Relaxed structures from a DFT study of acetylacetone (enol) adsorbed on Mo(110), with half a layer of O in threefold hollows (2×1)

They can include metastable forms and reference structures, such as a clean host or a free molecule. Learned potentials proposed many of the starting structures, and made any amorphous part.

A slab (C5H8Mo64O10), relaxed in r2SCAN+rVV10 with the first 32 atoms held:
87
Lattice="10.8912 0 0 -3.6304 10.2683 0 0 0 29" pbc="T T F"
Mo 0.908 1.284 5
Mo 3.63 1.284 5
Mo 6.353 1.284 5
Mo 9.076 1.284 5
Mo 0 3.851 5
Mo 2.723 3.851 5
Mo 5.446 3.851 5
Mo 8.168 3.851 5
Mo -0.908 6.418 5
Mo 1.815 6.418 5
Mo 4.538 6.418 5
Mo 7.261 6.418 5
Mo -1.815 8.985 5
Mo 0.908 8.985 5
Mo 3.63 8.985 5
Mo 6.353 8.985 5
Mo 0 0 7.223
Mo 2.723 0 7.223
Mo 5.446 0 7.223
Mo 8.168 0 7.223
Mo -0.908 2.567 7.223
Mo 1.815 2.567 7.223
Mo 4.538 2.567 7.223
Mo 7.261 2.567 7.223
Mo -1.815 5.134 7.223
Mo 0.908 5.134 7.223
Mo 3.63 5.134 7.223
Mo 6.353 5.134 7.223
Mo -2.723 7.701 7.223
Mo 0 7.701 7.223
Mo 2.723 7.701 7.223
Mo 5.446 7.701 7.223
Mo 3.619 1.297 9.438
Mo 9.059 1.298 9.423
Mo 2.718 3.865 9.441
Mo 8.147 3.867 9.426
Mo 1.798 6.434 9.424
Mo 7.241 6.435 9.432
Mo 0.894 9 9.433
Mo 6.339 9.008 9.422
Mo 0.907 1.286 9.476
Mo 6.338 1.298 9.489
Mo -0.009 3.86 9.471
Mo 5.428 3.865 9.514
Mo -0.92 6.428 9.48
Mo 4.537 6.436 9.479
Mo -1.821 8.991 9.482
Mo 3.625 8.989 9.484
Mo 5.333 0.112 11.634
Mo 10.779 0.08 11.625
Mo 1.788 2.529 11.647
Mo 9.863 2.653 11.621
Mo 8.95 5.217 11.635
Mo 2.609 7.738 11.641
Mo 8.056 7.789 11.632
Mo 7.293 2.538 11.684
Mo 4.456 2.61 11.719
Mo 0.873 5.108 11.659
Mo 6.363 5.105 11.7
Mo 3.455 5.194 11.653
Mo 0.019 7.671 11.695
Mo 5.46 7.669 11.684
Mo -0.894 10.239 11.69
Mo 4.558 10.23 11.691
O 1.309 0.903 12.821
O 6.775 0.905 12.823
O 0.408 3.479 12.807
O -0.514 6.05 12.828
O -1.415 8.611 12.819
O 4.024 8.616 12.802
O 5.956 3.475 12.852
O 4.974 6.065 12.867
O 3.451 3.723 13.355
H 3.862 6.183 14.071
O 3.049 6.561 14.524
H 2.732 1.401 14.58
C 3.162 3.475 14.593
H 4.44 1.799 14.785
C 3.427 2.094 15.071
C 2.328 5.759 15.272
H 0.507 6.792 15.255
C 2.502 4.396 15.419
C 1.257 6.487 15.996
H 3.309 2.014 16.149
H 2.001 3.957 16.272
H 1.651 7.395 16.454
H 0.769 5.861 16.738

A slab (C5H8Mo64O10), relaxed in r2SCAN+rVV10 with the first 32 atoms held:
87
Lattice="10.8912 0 0 -3.6304 10.2683 0 0 0 29" pbc="T T F"
Mo 0.908 1.284 5
Mo 3.63 1.284 5
Mo 6.353 1.284 5
Mo 9.076 1.284 5
Mo 0 3.851 5
Mo 2.723 3.851 5
Mo 5.446 3.851 5
Mo 8.168 3.851 5
Mo -0.908 6.418 5
Mo 1.815 6.418 5
Mo 4.538 6.418 5
Mo 7.261 6.418 5
Mo -1.815 8.985 5
Mo 0.908 8.985 5
Mo 3.63 8.985 5
Mo 6.353 8.985 5
Mo 0 0 7.223
Mo 2.723 0 7.223
Mo 5.446 0 7.223
Mo 8.168 0 7.223
Mo -0.908 2.567 7.223
Mo 1.815 2.567 7.223
Mo 4.538 2.567 7.223
Mo 7.261 2.567 7.223
Mo -1.815 5.134 7.223
Mo 0.908 5.134 7.223
Mo 3.63 5.134 7.223
Mo 6.353 5.134 7.223
Mo -2.723 7.701 7.223
Mo 0 7.701 7.223
Mo 2.723 7.701 7.223
Mo 5.446 7.701 7.223
Mo 3.614 1.306 9.426
Mo 9.053 1.302 9.419
Mo 2.699 3.859 9.425
Mo 8.154 3.867 9.43
Mo 1.796 6.433 9.42
Mo 7.238 6.441 9.449
Mo 0.892 8.999 9.423
Mo 0.9 1.292 9.476
Mo 6.347 1.293 9.481
Mo -0.006 3.859 9.484
Mo 5.445 3.858 9.481
Mo -0.926 6.44 9.492
Mo 4.526 6.416 9.475
Mo -1.815 8.994 9.495
Mo 3.636 8.986 9.482
Mo 6.347 8.985 9.455
Mo 5.342 0.083 11.621
Mo 10.784 0.13 11.59
Mo 4.428 2.646 11.63
Mo 9.879 2.638 11.638
Mo 3.505 5.221 11.601
Mo 8.96 5.235 11.631
Mo 2.618 7.79 11.619
Mo 1.837 2.544 11.696
Mo 7.285 2.541 11.697
Mo 0.924 5.103 11.695
Mo 6.355 5.089 11.684
Mo 0.024 7.675 11.685
Mo 5.481 7.707 11.742
Mo 8.072 7.722 11.748
Mo -0.886 10.234 11.681
Mo 4.55 10.25 11.687
O 1.328 0.908 12.815
O 6.753 0.917 12.815
O 0.388 3.478 12.818
O 5.844 3.469 12.814
O -0.489 6.049 12.823
O 4.934 5.996 12.844
O -1.339 8.633 12.843
O 4.014 8.633 12.822
O 6.795 7.882 13.587
H 4.591 6.546 14.211
H -2.534 9.849 14.688
C 6.789 8.412 14.762
O 4.032 6.857 15
H -2.019 8.242 15.125
C -2.818 8.969 15.274
C 5.659 8.545 15.589
C 4.433 7.901 15.656
H 2.567 8.771 16.065
H -2.896 9.237 16.325
H 5.813 9.245 16.4
C 3.408 8.364 16.634
H 3.028 7.515 17.203
H 3.787 9.13 17.304

A slab (C5H8Mo64O10), relaxed in r2SCAN+rVV10 with the first 32 atoms held:
87
Lattice="10.8912 0 0 -3.6304 10.2683 0 0 0 29" pbc="T T F"
Mo 0.908 1.284 5
Mo 3.63 1.284 5
Mo 6.353 1.284 5
Mo 9.076 1.284 5
Mo 0 3.851 5
Mo 2.723 3.851 5
Mo 5.446 3.851 5
Mo 8.168 3.851 5
Mo -0.908 6.418 5
Mo 1.815 6.418 5
Mo 4.538 6.418 5
Mo 7.261 6.418 5
Mo -1.815 8.985 5
Mo 0.908 8.985 5
Mo 3.63 8.985 5
Mo 6.353 8.985 5
Mo 0 0 7.223
Mo 2.723 0 7.223
Mo 5.446 0 7.223
Mo 8.168 0 7.223
Mo -0.908 2.567 7.223
Mo 1.815 2.567 7.223
Mo 4.538 2.567 7.223
Mo 7.261 2.567 7.223
Mo -1.815 5.134 7.223
Mo 0.908 5.134 7.223
Mo 3.63 5.134 7.223
Mo 6.353 5.134 7.223
Mo -2.723 7.701 7.223
Mo 0 7.701 7.223
Mo 2.723 7.701 7.223
Mo 5.446 7.701 7.223
Mo 3.612 1.299 9.419
Mo 9.054 1.296 9.438
Mo 2.699 3.867 9.425
Mo 8.162 3.864 9.449
Mo 1.8 6.44 9.43
Mo 7.245 6.432 9.426
Mo 0.889 9.002 9.417
Mo 6.339 9.002 9.436
Mo 0.898 1.295 9.483
Mo 6.34 1.28 9.465
Mo -0.011 3.862 9.524
Mo 5.441 3.858 9.469
Mo -0.912 6.431 9.482
Mo 4.528 6.43 9.48
Mo -1.817 8.99 9.478
Mo 3.624 8.994 9.481
Mo 5.351 0.102 11.616
Mo 10.781 0.121 11.631
Mo 4.425 2.678 11.606
Mo 3.505 5.218 11.639
Mo 8.063 7.734 11.63
Mo 2.609 7.808 11.631
Mo 1.854 2.539 11.689
Mo 7.262 2.56 11.699
Mo 9.902 2.578 11.685
Mo 0.921 5.114 11.687
Mo 6.314 5.137 11.658
Mo 8.912 5.225 11.672
Mo 0.014 7.664 11.682
Mo 5.466 7.688 11.698
Mo -0.88 10.227 11.681
Mo 4.54 10.249 11.698
O 1.352 0.891 12.807
O 6.761 0.904 12.841
O 5.827 3.503 12.799
O -0.478 6.064 12.848
O 4.911 6.069 12.814
O -1.422 8.606 12.796
O 4.027 8.62 12.813
O 0.511 3.442 13.039
O 8.728 3.495 13.173
H 0.4 5.597 14.408
C 8.91 3.461 14.542
C 0.586 3.683 14.509
H 2.563 2.882 14.643
O 1.097 4.97 14.678
H 1.281 1.701 15.002
H 7.1 2.44 14.989
C 1.591 2.735 15.121
C -0.775 3.538 15.113
H 6.976 4.188 15.059
C 7.632 3.345 15.293
H 1.688 2.982 16.178
H -0.758 3.52 16.196
H 7.818 3.318 16.364

A slab (C5H8Mo64O10), relaxed in r2SCAN+rVV10 with the first 32 atoms held:
87
Lattice="10.8912 0 0 -3.6304 10.2683 0 0 0 29" pbc="T T F"
Mo 0.908 1.284 5
Mo 3.63 1.284 5
Mo 6.353 1.284 5
Mo 9.076 1.284 5
Mo 0 3.851 5
Mo 2.723 3.851 5
Mo 5.446 3.851 5
Mo 8.168 3.851 5
Mo -0.908 6.418 5
Mo 1.815 6.418 5
Mo 4.538 6.418 5
Mo 7.261 6.418 5
Mo -1.815 8.985 5
Mo 0.908 8.985 5
Mo 3.63 8.985 5
Mo 6.353 8.985 5
Mo 0 0 7.223
Mo 2.723 0 7.223
Mo 5.446 0 7.223
Mo 8.168 0 7.223
Mo -0.908 2.567 7.223
Mo 1.815 2.567 7.223
Mo 4.538 2.567 7.223
Mo 7.261 2.567 7.223
Mo -1.815 5.134 7.223
Mo 0.908 5.134 7.223
Mo 3.63 5.134 7.223
Mo 6.353 5.134 7.223
Mo -2.723 7.701 7.223
Mo 0 7.701 7.223
Mo 2.723 7.701 7.223
Mo 5.446 7.701 7.223
Mo 3.616 1.297 9.428
Mo 9.054 1.295 9.43
Mo 2.705 3.872 9.44
Mo 8.149 3.865 9.428
Mo 1.811 6.418 9.446
Mo 7.243 6.432 9.427
Mo 0.881 9.004 9.416
Mo 6.337 9.007 9.43
Mo 0.903 1.289 9.479
Mo 6.347 1.291 9.487
Mo -0.009 3.853 9.477
Mo 5.429 3.873 9.491
Mo -0.907 6.423 9.481
Mo 4.54 6.427 9.496
Mo -1.822 8.992 9.484
Mo 3.625 8.997 9.47
Mo 5.341 0.069 11.64
Mo 10.778 0.083 11.632
Mo 4.42 2.673 11.62
Mo 9.871 2.652 11.626
Mo 8.961 5.222 11.623
Mo 2.622 7.838 11.56
Mo 8.065 7.78 11.629
Mo 1.807 2.524 11.668
Mo 7.274 2.535 11.699
Mo 0.925 5.125 11.707
Mo 6.371 5.109 11.698
Mo 0.012 7.681 11.688
Mo 5.464 7.66 11.694
Mo -0.884 10.237 11.698
Mo 4.558 10.245 11.701
Mo 3.537 5.137 11.753
O 1.315 0.905 12.819
O 6.735 0.909 12.822
O 0.396 3.451 12.82
O 5.861 3.476 12.831
O -0.516 6.04 12.821
O -1.42 8.613 12.824
O 4.035 8.601 12.809
O 5.003 6.065 12.861
O 2.395 5.421 13.634
H 1.886 7.124 14.178
H 2.38 2.736 14.477
C 2.105 4.815 14.741
O 1.156 7.546 14.678
H 3.862 3.632 14.812
C 2.805 3.553 15.077
C 0.599 6.627 15.447
H -1.346 7.383 15.439
C 1.106 5.349 15.572
H 2.692 3.297 16.129
C -0.581 7.129 16.181
H 0.708 4.721 16.358
H -0.336 8.05 16.712
H -0.974 6.386 16.869

A slab (C5H8Mo64O10), relaxed in r2SCAN+rVV10 with the first 32 atoms held:
87
Lattice="10.8912 0 0 -3.6304 10.2683 0 0 0 29" pbc="T T F"
Mo 0.908 1.284 5
Mo 3.63 1.284 5
Mo 6.353 1.284 5
Mo 9.076 1.284 5
Mo 0 3.851 5
Mo 2.723 3.851 5
Mo 5.446 3.851 5
Mo 8.168 3.851 5
Mo -0.908 6.418 5
Mo 1.815 6.418 5
Mo 4.538 6.418 5
Mo 7.261 6.418 5
Mo -1.815 8.985 5
Mo 0.908 8.985 5
Mo 3.63 8.985 5
Mo 6.353 8.985 5
Mo 0 0 7.223
Mo 2.723 0 7.223
Mo 5.446 0 7.223
Mo 8.168 0 7.223
Mo -0.908 2.567 7.223
Mo 1.815 2.567 7.223
Mo 4.538 2.567 7.223
Mo 7.261 2.567 7.223
Mo -1.815 5.134 7.223
Mo 0.908 5.134 7.223
Mo 3.63 5.134 7.223
Mo 6.353 5.134 7.223
Mo -2.723 7.701 7.223
Mo 0 7.701 7.223
Mo 2.723 7.701 7.223
Mo 5.446 7.701 7.223
Mo 3.624 1.275 9.428
Mo 9.04 1.31 9.43
Mo 2.726 3.876 9.425
Mo 8.146 3.865 9.414
Mo 7.248 6.448 9.42
Mo 0.891 8.987 9.422
Mo 6.327 9.018 9.431
Mo 0.904 1.289 9.472
Mo 6.343 1.289 9.485
Mo 0 3.854 9.462
Mo 5.443 3.864 9.5
Mo -0.915 6.424 9.474
Mo 1.832 6.423 9.455
Mo 4.534 6.436 9.501
Mo -1.824 8.993 9.479
Mo 3.624 9.005 9.485
Mo 10.756 0.078 11.623
Mo 1.794 2.499 11.636
Mo 4.389 2.58 11.554
Mo 9.838 2.668 11.607
Mo 0.901 5.084 11.65
Mo 6.406 5.15 11.649
Mo 8.998 5.25 11.599
Mo 8.06 7.812 11.63
Mo 5.341 0.022 11.658
Mo -0.011 7.675 11.667
Mo 5.45 7.696 11.683
Mo 2.556 7.769 11.673
Mo -0.898 10.206 11.693
Mo 4.523 10.267 11.703
Mo 7.316 2.603 11.751
Mo 3.587 5.082 11.777
O 1.297 0.878 12.806
O 6.654 0.98 12.839
O 0.426 3.426 12.797
O -0.472 6.038 12.812
O 5.104 6.096 12.843
O -1.424 8.598 12.836
O 4.054 8.656 12.825
O 6.771 3.866 13.319
O 2.515 6.16 13.27
O 3.872 3.687 13.429
H 5.993 3.729 13.875
C 3.318 3.657 14.607
C 2.36 5.966 14.554
H 2.687 1.661 14.812
H 0.762 7.318 14.833
H 2.361 7.993 15.143
H 4.384 1.909 15.203
C 2.68 4.762 15.173
C 3.388 2.347 15.306
C 1.74 7.102 15.279
H 2.372 4.659 16.204
H 1.621 6.893 16.34
H 3.116 2.428 16.356

A slab (C5H8Mo64O10), relaxed in rev-vdW-DF2 with the first 32 atoms held:
87
Lattice="10.9054 0 0 -3.6351 10.2817 0 0 0 29.0377" pbc="T T F"
Mo 0.909 1.286 5.007
Mo 3.635 1.286 5.007
Mo 6.361 1.286 5.007
Mo 9.088 1.286 5.007
Mo 0 3.856 5.007
Mo 2.727 3.856 5.007
Mo 5.453 3.856 5.007
Mo 8.179 3.856 5.007
Mo -0.909 6.426 5.007
Mo 1.817 6.426 5.007
Mo 4.544 6.426 5.007
Mo 7.27 6.426 5.007
Mo -1.817 8.997 5.007
Mo 0.909 8.997 5.007
Mo 3.635 8.997 5.007
Mo 6.361 8.997 5.007
Mo 0 0 7.232
Mo 2.727 0 7.232
Mo 5.453 0 7.232
Mo 8.179 0 7.232
Mo -0.909 2.57 7.232
Mo 1.817 2.57 7.232
Mo 4.544 2.57 7.232
Mo 7.27 2.57 7.232
Mo -1.817 5.141 7.232
Mo 0.909 5.141 7.232
Mo 3.635 5.141 7.232
Mo 6.361 5.141 7.232
Mo -2.727 7.711 7.232
Mo 0 7.711 7.232
Mo 2.727 7.711 7.232
Mo 5.453 7.711 7.232
Mo 3.617 1.309 9.436
Mo 9.064 1.305 9.43
Mo 2.702 3.865 9.434
Mo 8.163 3.874 9.442
Mo 1.796 6.441 9.429
Mo 0.892 9.012 9.433
Mo 0.9 1.295 9.487
Mo 6.355 1.294 9.493
Mo -0.008 3.864 9.496
Mo 5.45 3.863 9.493
Mo -0.929 6.449 9.505
Mo 4.532 6.426 9.488
Mo 7.245 6.451 9.461
Mo -1.82 9.006 9.505
Mo 3.64 8.997 9.495
Mo 6.354 8.996 9.467
Mo 5.346 0.092 11.635
Mo 10.797 0.134 11.605
Mo 4.43 2.655 11.646
Mo 3.504 5.231 11.615
Mo 2.617 7.804 11.632
Mo 1.83 2.552 11.705
Mo 7.285 2.551 11.707
Mo 9.886 2.652 11.653
Mo 0.918 5.115 11.705
Mo 6.354 5.103 11.695
Mo 8.969 5.246 11.651
Mo 0.016 7.69 11.694
Mo -0.895 10.255 11.69
Mo 4.548 10.269 11.698
Mo 5.478 7.722 11.758
Mo 8.079 7.743 11.762
O 1.332 0.912 12.839
O 6.767 0.922 12.839
O 0.394 3.485 12.842
O 5.854 3.478 12.84
O -0.485 6.06 12.847
O 4.014 8.649 12.846
O 4.935 6.008 12.868
O -1.333 8.648 12.864
O 6.804 7.895 13.599
H 4.587 6.534 14.254
H -2.528 9.865 14.743
C 6.798 8.42 14.787
O 4.024 6.856 15.049
H -2.011 8.233 15.147
C -2.815 8.963 15.31
C 5.659 8.563 15.61
C 4.426 7.922 15.686
H 2.571 8.859 16.055
H -2.894 9.209 16.375
H 5.816 9.277 16.419
C 3.391 8.417 16.646
H 2.966 7.579 17.214
H 3.782 9.179 17.328

A slab (C5H8Mo64O10), relaxed in vdW-DF2 with the first 32 atoms held:
87
Lattice="11.1831 0 0 -3.7277 10.5435 0 0 0 29.7772" pbc="T T F"
Mo 0.932 1.318 5.134
Mo 3.727 1.318 5.134
Mo 6.523 1.318 5.134
Mo 9.319 1.318 5.134
Mo 0 3.954 5.134
Mo 2.796 3.954 5.134
Mo 5.592 3.954 5.134
Mo 8.387 3.954 5.134
Mo -0.932 6.59 5.134
Mo 1.864 6.59 5.134
Mo 4.66 6.59 5.134
Mo 7.456 6.59 5.134
Mo -1.864 9.226 5.134
Mo 0.932 9.226 5.134
Mo 3.727 9.226 5.134
Mo 6.523 9.226 5.134
Mo 0 0 7.417
Mo 2.796 0 7.417
Mo 5.592 0 7.417
Mo 8.387 0 7.417
Mo -0.932 2.636 7.417
Mo 1.864 2.636 7.417
Mo 4.66 2.636 7.417
Mo 7.456 2.636 7.417
Mo -1.864 5.272 7.417
Mo 0.932 5.272 7.417
Mo 3.727 5.272 7.417
Mo 6.523 5.272 7.417
Mo -2.796 7.907 7.417
Mo 0 7.907 7.417
Mo 2.796 7.907 7.417
Mo 5.592 7.907 7.417
Mo 0.926 1.329 9.729
Mo 3.708 1.343 9.676
Mo 6.52 1.327 9.737
Mo 9.293 1.338 9.669
Mo -0.005 3.962 9.741
Mo 2.771 3.965 9.676
Mo 5.593 3.961 9.736
Mo 8.373 3.971 9.684
Mo -0.951 6.614 9.749
Mo 1.842 6.606 9.672
Mo 4.653 6.591 9.733
Mo 7.431 6.615 9.7
Mo 0.916 9.242 9.675
Mo 3.737 9.225 9.739
Mo 6.519 9.227 9.709
Mo -1.862 9.234 9.751
Mo 5.466 0.092 11.933
Mo 11.053 0.144 11.901
Mo 4.528 2.717 11.944
Mo 3.576 5.357 11.916
Mo 9.178 5.385 11.946
Mo 2.666 7.997 11.934
Mo 1.897 2.602 12.011
Mo 7.491 2.6 12.012
Mo 10.127 2.706 11.953
Mo 0.957 5.229 12.01
Mo 6.533 5.216 11.995
Mo 0.041 7.872 12
Mo 5.636 7.902 12.048
Mo -0.899 10.501 11.993
Mo 4.682 10.513 12.001
Mo 8.27 7.926 12.065
O 1.364 0.918 13.138
O 6.938 0.93 13.138
O 0.395 3.557 13.141
O 6 3.552 13.137
O -0.497 6.202 13.147
O 4.12 8.847 13.143
O 5.056 6.149 13.15
O -1.371 8.857 13.16
O 7 8.041 14.048
H 4.807 6.729 14.673
H -2.621 10.087 15.142
C 7.025 8.59 15.221
O 4.265 7.007 15.472
H -2.039 8.48 15.517
C -2.853 9.179 15.708
C 5.899 8.718 16.083
C 4.68 8.056 16.163
H 2.78 8.864 16.651
H -2.902 9.419 16.768
H 6.056 9.424 16.888
C 3.653 8.474 17.183
H 3.32 7.607 17.758
H 4.029 9.241 17.855

A slab (C5H8Mo64O10), relaxed in rev-vdW-DF2 with the first 32 atoms held:
87
Lattice="10.9054 0 0 -3.6351 10.2817 0 0 0 29.0377" pbc="T T F"
Mo 0.909 1.286 5.007
Mo 3.635 1.286 5.007
Mo 6.361 1.286 5.007
Mo 9.088 1.286 5.007
Mo 0 3.856 5.007
Mo 2.727 3.856 5.007
Mo 5.453 3.856 5.007
Mo 8.179 3.856 5.007
Mo -0.909 6.426 5.007
Mo 1.817 6.426 5.007
Mo 4.544 6.426 5.007
Mo 7.27 6.426 5.007
Mo -1.817 8.997 5.007
Mo 0.909 8.997 5.007
Mo 3.635 8.997 5.007
Mo 6.361 8.997 5.007
Mo 0 0 7.232
Mo 2.727 0 7.232
Mo 5.453 0 7.232
Mo 8.179 0 7.232
Mo -0.909 2.57 7.232
Mo 1.817 2.57 7.232
Mo 4.544 2.57 7.232
Mo 7.27 2.57 7.232
Mo -1.817 5.141 7.232
Mo 0.909 5.141 7.232
Mo 3.635 5.141 7.232
Mo 6.361 5.141 7.232
Mo -2.727 7.711 7.232
Mo 0 7.711 7.232
Mo 2.727 7.711 7.232
Mo 5.453 7.711 7.232
Mo 3.623 1.304 9.44
Mo 9.072 1.31 9.433
Mo 8.162 3.875 9.425
Mo 7.247 6.439 9.43
Mo 6.339 9.014 9.431
Mo 0.892 1.288 9.484
Mo 6.358 1.306 9.486
Mo -0.005 3.86 9.483
Mo 2.714 3.869 9.457
Mo 5.436 3.865 9.506
Mo -0.922 6.43 9.473
Mo 1.811 6.444 9.454
Mo 4.518 6.444 9.519
Mo -1.831 9.006 9.482
Mo 0.905 9.013 9.453
Mo 3.623 9.018 9.505
Mo 10.778 0.108 11.639
Mo 9.884 2.679 11.637
Mo 8.966 5.244 11.635
Mo 8.049 7.807 11.64
Mo 2.682 0.004 11.672
Mo 5.294 0.084 11.688
Mo 7.283 2.528 11.69
Mo 1.796 2.563 11.704
Mo 4.457 2.614 11.681
Mo 0.845 5.13 11.659
Mo 6.388 5.099 11.691
Mo 3.545 5.213 11.716
Mo -0.062 7.711 11.663
Mo 2.594 7.745 11.741
Mo 5.457 7.672 11.69
Mo 4.536 10.235 11.69
H 3.232 3.482 12.813
O -0.514 6.073 12.843
O -1.442 8.654 12.83
O 1.29 0.908 12.852
O 6.8 0.92 12.854
O 0.401 3.492 12.855
O 5.908 3.457 12.852
O 5.077 6.039 12.878
O 4.144 8.629 12.877
O 2.486 6.242 13.304
O 1.521 8.8 13.271
C 2.369 6.325 14.613
C 1.529 8.679 14.588
H 0.062 10.172 14.96
H 5.376 0.447 15.101
H 2.006 4.282 15.054
H 3.717 4.757 15.116
C 1.908 7.495 15.222
C 1.066 9.886 15.323
C 2.695 5.086 15.367
H 1.834 7.482 16.308
H 2.608 5.235 16.449
H 1.029 9.715 16.405

A slab (C5H8Mo64O10), relaxed in vdW-DF2 with the first 32 atoms held:
87
Lattice="11.1831 0 0 -3.7277 10.5435 0 0 0 29.7772" pbc="T T F"
Mo 0.932 1.318 5.134
Mo 3.727 1.318 5.134
Mo 6.523 1.318 5.134
Mo 9.319 1.318 5.134
Mo 0 3.954 5.134
Mo 2.796 3.954 5.134
Mo 5.592 3.954 5.134
Mo 8.387 3.954 5.134
Mo -0.932 6.59 5.134
Mo 1.864 6.59 5.134
Mo 4.66 6.59 5.134
Mo 7.456 6.59 5.134
Mo -1.864 9.226 5.134
Mo 0.932 9.226 5.134
Mo 3.727 9.226 5.134
Mo 6.523 9.226 5.134
Mo 0 0 7.417
Mo 2.796 0 7.417
Mo 5.592 0 7.417
Mo 8.387 0 7.417
Mo -0.932 2.636 7.417
Mo 1.864 2.636 7.417
Mo 4.66 2.636 7.417
Mo 7.456 2.636 7.417
Mo -1.864 5.272 7.417
Mo 0.932 5.272 7.417
Mo 3.727 5.272 7.417
Mo 6.523 5.272 7.417
Mo -2.796 7.907 7.417
Mo 0 7.907 7.417
Mo 2.796 7.907 7.417
Mo 5.592 7.907 7.417
Mo 0.921 1.32 9.728
Mo 3.718 1.336 9.683
Mo 6.522 1.341 9.733
Mo 9.306 1.347 9.669
Mo 0.001 3.96 9.726
Mo 2.787 3.966 9.701
Mo 8.371 3.976 9.663
Mo -0.938 6.598 9.716
Mo 1.864 6.61 9.697
Mo 7.431 6.604 9.669
Mo -1.877 9.239 9.721
Mo 0.935 9.247 9.697
Mo 6.502 9.245 9.667
Mo 5.573 3.967 9.753
Mo 4.629 6.612 9.771
Mo 3.718 9.249 9.757
Mo 11.046 0.107 11.93
Mo 10.122 2.734 11.929
Mo 0.874 5.23 11.941
Mo 9.169 5.358 11.93
Mo -0.054 7.868 11.938
Mo 8.233 7.998 11.933
Mo 5.414 0.085 12.001
Mo 1.862 2.605 12.006
Mo 7.486 2.586 11.986
Mo 4.558 2.668 11.986
Mo 6.567 5.216 11.99
Mo 3.603 5.349 12.027
Mo 5.623 7.861 11.989
Mo -0.948 10.522 11.978
Mo 4.68 10.493 11.988
Mo 2.628 7.928 12.074
O 1.324 0.904 13.15
O 6.055 3.533 13.149
O 0.407 3.558 13.146
H 3.333 3.567 13.127
O -0.53 6.199 13.127
O -1.47 8.842 13.118
O 6.989 0.947 13.151
O 5.226 6.188 13.175
O 4.285 8.859 13.172
O 2.635 6.471 13.738
O 1.657 9.086 13.704
C 2.556 6.596 15.042
C 1.724 8.967 15.013
H 5.69 0.474 15.537
H 0.285 10.472 15.482
H 2.241 4.55 15.552
H 3.931 5.058 15.581
C 2.128 7.785 15.652
C 2.913 5.369 15.834
C 1.297 10.185 15.786
H 2.098 7.788 16.732
H 2.836 5.543 16.905
H 1.316 10.009 16.86
